Relaxed structures: P-31c Ti6O(0001) on Pnma NiGe(001)

4 cells of Ti6O(0001) on 5 of NiGe(001), with [11-20] along [100]; the film is strained by +4.3% and −3.0% in the plane and −0.4% along its normal. The learned potential PET-MAD placed the film on the substrate, for up to three pairs of terminations. DFT then relaxed up to 6 Å on each side of the interface, with the rest of the substrate held and the rest of the film rigid, and the same atoms of each slab alone.

The interface (40 Ge, 40 Ni, 12 O and 72 Ti atoms), relaxed in r2SCAN+rVV10:
164
Lattice="0 5.3152 0 -17.1286 0 0 0 0 38.4" pbc="T T F"
Ge -16.267 1.619 6.919
Ge -12.842 1.619 6.919
Ge -9.416 1.619 6.919
Ge -5.99 1.619 6.919
Ge -2.564 1.619 6.919
Ni -14.557 0.124 7.469
Ni -11.131 0.124 7.469
Ni -7.705 0.124 7.469
Ni -4.279 0.124 7.469
Ni -0.854 0.124 7.469
Ni -14.557 2.711 8.048
Ni -11.131 2.711 8.048
Ni -7.705 2.711 8.048
Ni -4.279 2.711 8.048
Ni -0.854 2.711 8.048
Ge -16.269 4.287 8.571
Ge -12.843 4.287 8.571
Ge -9.418 4.287 8.571
Ge -5.992 4.287 8.571
Ge -2.566 4.287 8.571
Ge -14.556 1.052 9.677
Ge -11.13 1.052 9.677
Ge -7.705 1.052 9.677
Ge -4.279 1.052 9.677
Ge -0.853 1.052 9.677
Ni -16.271 2.647 10.247
Ni -12.845 2.647 10.247
Ni -9.42 2.647 10.247
Ni -5.994 2.647 10.247
Ni -2.568 2.647 10.247
Ni -16.269 5.281 10.896
Ni -12.844 5.281 10.896
Ni -9.418 5.281 10.896
Ni -5.992 5.281 10.896
Ni -2.567 5.281 10.896
Ge -14.559 3.677 11.529
Ge -11.133 3.677 11.529
Ge -7.707 3.677 11.529
Ge -4.281 3.677 11.529
Ge -0.856 3.677 11.529
Ge -16.269 1.604 12.529
Ge -12.866 1.649 12.527
Ge -9.455 1.638 12.497
Ge -5.958 1.639 12.497
Ge -2.547 1.649 12.526
Ni -7.705 0.064 13.072
Ni -14.523 0.008 13.181
Ni -11.182 0.022 13.169
Ni -4.232 0.022 13.169
Ni -0.888 0.009 13.18
Ni -7.707 2.751 13.7
Ni -14.595 2.667 13.808
Ni -11.134 2.674 13.809
Ni -4.279 2.674 13.808
Ni -0.816 2.669 13.803
Ge -9.407 4.323 14.376
Ge -6.006 4.32 14.377
Ge -12.852 4.232 14.501
Ge -2.56 4.23 14.498
Ge -16.271 4.348 14.455
Ge -7.704 1.163 15.267
Ge -11.066 0.925 15.459
Ge -4.346 0.924 15.457
Ge -14.515 1.067 15.565
Ge -0.9 1.069 15.554
Ni -16.272 2.583 15.947
Ni -9.516 2.62 15.979
Ni -5.891 2.62 15.987
Ni -12.494 2.6 16.225
Ni -2.921 2.599 16.226
Ni -9.111 0.096 16.667
Ni -6.299 0.094 16.666
Ni -2.545 -0.001 16.791
Ni -16.28 5.199 16.772
Ni -12.863 5.313 16.795
Ge -14.429 3.516 17.122
Ge -0.986 3.514 17.122
Ge -7.707 3.559 17.078
Ge -10.901 4.04 17.171
Ge -4.505 4.046 17.171
Ti -10.678 1.384 18.549
Ti -4.724 1.381 18.543
Ti -16.267 2.089 18.574
Ti -7.699 1.313 18.692
Ti -13.408 1.582 18.842
Ti -1.988 1.576 18.84
Ti -9.209 4.088 19.066
Ti -6.199 4.081 19.059
Ti -12.311 4.143 19.163
Ti -3.088 4.135 19.161
Ti -15.007 4.832 19.2
Ti -0.388 4.815 19.206
Ti -9.112 2.416 21.055
Ti -6.282 2.434 21.064
Ti -0.597 2.742 21.098
Ti -14.803 2.761 21.105
Ti -10.575 5.276 21.128
Ti -4.828 5.261 21.12
Ti -11.919 2.481 21.201
Ti -3.473 2.47 21.195
Ti -7.694 5.066 21.211
Ti -13.477 0.06 21.277
Ti -1.926 0.066 21.277
Ti -16.26 0.046 21.491
O -11.967 0.772 22.433
O -3.442 0.763 22.43
O -7.705 3.324 22.365
O -16.269 3.493 22.422
Ti -4.891 1.527 23.642
Ti -7.704 1.603 23.554
Ti -16.267 1.731 23.551
Ti -9.166 4.14 23.613
Ti -6.248 4.112 23.644
Ti -11.988 4.321 23.596
Ti -3.42 4.314 23.596
Ti -10.517 1.497 23.674
Ti -1.967 1.536 23.686
Ti -13.445 1.578 23.656
Ti -14.811 4.19 23.718
Ti -0.603 4.216 23.684
Ti -16.27 0.007 25.84
Ti -7.706 0.007 25.84
Ti -11.988 2.665 25.84
Ti -3.424 2.665 25.84
Ti -14.832 2.527 25.914
Ti -6.268 2.527 25.914
Ti -9.081 2.634 25.863
Ti -0.516 2.634 25.863
Ti -10.55 5.185 25.914
Ti -1.986 5.185 25.914
Ti -13.363 5.292 25.863
Ti -4.799 5.292 25.863
O -14.821 0.76 27.101
O -6.257 0.76 27.101
O -10.539 3.417 27.101
O -1.974 3.417 27.101
Ti -13.364 1.545 28.32
Ti -4.8 1.545 28.32
Ti -10.538 1.649 28.26
Ti -1.974 1.649 28.26
Ti -9.082 4.202 28.32
Ti -0.518 4.202 28.32
Ti -14.82 4.306 28.26
Ti -6.256 4.306 28.26
Ti -16.265 1.545 28.354
Ti -7.701 1.545 28.354
Ti -11.983 4.203 28.354
Ti -3.418 4.203 28.354
Ti -14.837 2.645 30.48
Ti -9.097 2.627 30.538
Ti -6.273 2.645 30.48
Ti -0.532 2.627 30.538
Ti -13.379 5.285 30.538
Ti -10.555 5.303 30.48
Ti -4.814 5.285 30.538
Ti -1.991 5.303 30.48
Ti -11.964 2.473 30.564
Ti -3.4 2.473 30.564
Ti -16.246 5.131 30.564
Ti -7.682 5.131 30.564
O -11.954 0.808 31.53
O -3.389 0.808 31.53
O -16.236 3.466 31.53
O -7.672 3.466 31.53

The strained slab of P-31c Ti6O(0001) alone (12 O and 72 Ti atoms), relaxed in r2SCAN+rVV10:
84
Lattice="0 5.3152 0 -17.1286 0 0 0 0 25.6" pbc="T T F"
Ti -13.391 1.644 6.524
Ti -10.582 1.639 6.525
Ti -4.826 1.64 6.524
Ti -2.015 1.641 6.525
Ti -14.863 4.299 6.525
Ti -9.108 4.299 6.524
Ti -6.297 4.298 6.526
Ti -0.544 4.301 6.524
Ti -16.265 1.52 6.619
Ti -7.702 1.52 6.619
Ti -11.981 4.178 6.619
Ti -3.42 4.178 6.619
Ti -13.439 0.003 8.668
Ti -10.529 0.013 8.679
Ti -4.875 0.003 8.67
Ti -1.965 0.012 8.678
Ti -14.811 2.671 8.677
Ti -9.158 2.661 8.669
Ti -6.247 2.67 8.678
Ti -0.593 2.66 8.669
Ti -11.982 2.519 8.795
Ti -3.417 2.519 8.794
Ti -16.263 5.177 8.795
Ti -7.699 5.176 8.794
O -11.991 0.761 9.957
O -3.426 0.761 9.956
O -16.273 3.419 9.956
O -7.708 3.418 9.956
Ti -16.272 1.669 11.121
Ti -7.708 1.668 11.12
Ti -11.99 4.326 11.121
Ti -3.425 4.326 11.121
Ti -13.457 1.545 11.195
Ti -10.529 1.514 11.226
Ti -4.892 1.546 11.195
Ti -1.964 1.514 11.226
Ti -14.81 4.171 11.226
Ti -9.174 4.203 11.195
Ti -6.247 4.172 11.226
Ti -0.61 4.203 11.195
Ti -16.277 0.014 13.382
Ti -7.712 0.014 13.382
Ti -9.087 2.641 13.406
Ti -0.523 2.641 13.406
Ti -11.995 2.672 13.382
Ti -3.43 2.672 13.382
Ti -13.369 5.299 13.406
Ti -4.805 5.299 13.406
Ti -14.839 2.535 13.456
Ti -6.274 2.535 13.456
Ti -10.557 5.192 13.456
Ti -1.992 5.192 13.456
O -14.828 0.767 14.643
O -6.263 0.767 14.643
O -10.545 3.424 14.643
O -1.981 3.424 14.643
Ti -10.544 1.656 15.802
Ti -1.98 1.656 15.802
Ti -14.827 4.313 15.802
Ti -6.262 4.313 15.802
Ti -16.271 1.552 15.896
Ti -13.371 1.552 15.862
Ti -7.707 1.552 15.896
Ti -4.806 1.552 15.862
Ti -11.989 4.21 15.896
Ti -9.088 4.209 15.862
Ti -3.425 4.21 15.896
Ti -0.524 4.209 15.862
Ti -14.844 2.652 18.022
Ti -6.279 2.652 18.022
Ti -10.561 5.31 18.022
Ti -1.997 5.31 18.022
Ti -11.97 2.48 18.106
Ti -3.406 2.48 18.106
Ti -9.103 2.634 18.081
Ti -0.539 2.634 18.081
Ti -16.253 5.138 18.106
Ti -7.688 5.138 18.106
Ti -13.385 5.292 18.081
Ti -4.821 5.292 18.081
O -11.96 0.815 19.072
O -3.396 0.815 19.072
O -16.242 3.473 19.072
O -7.678 3.473 19.072
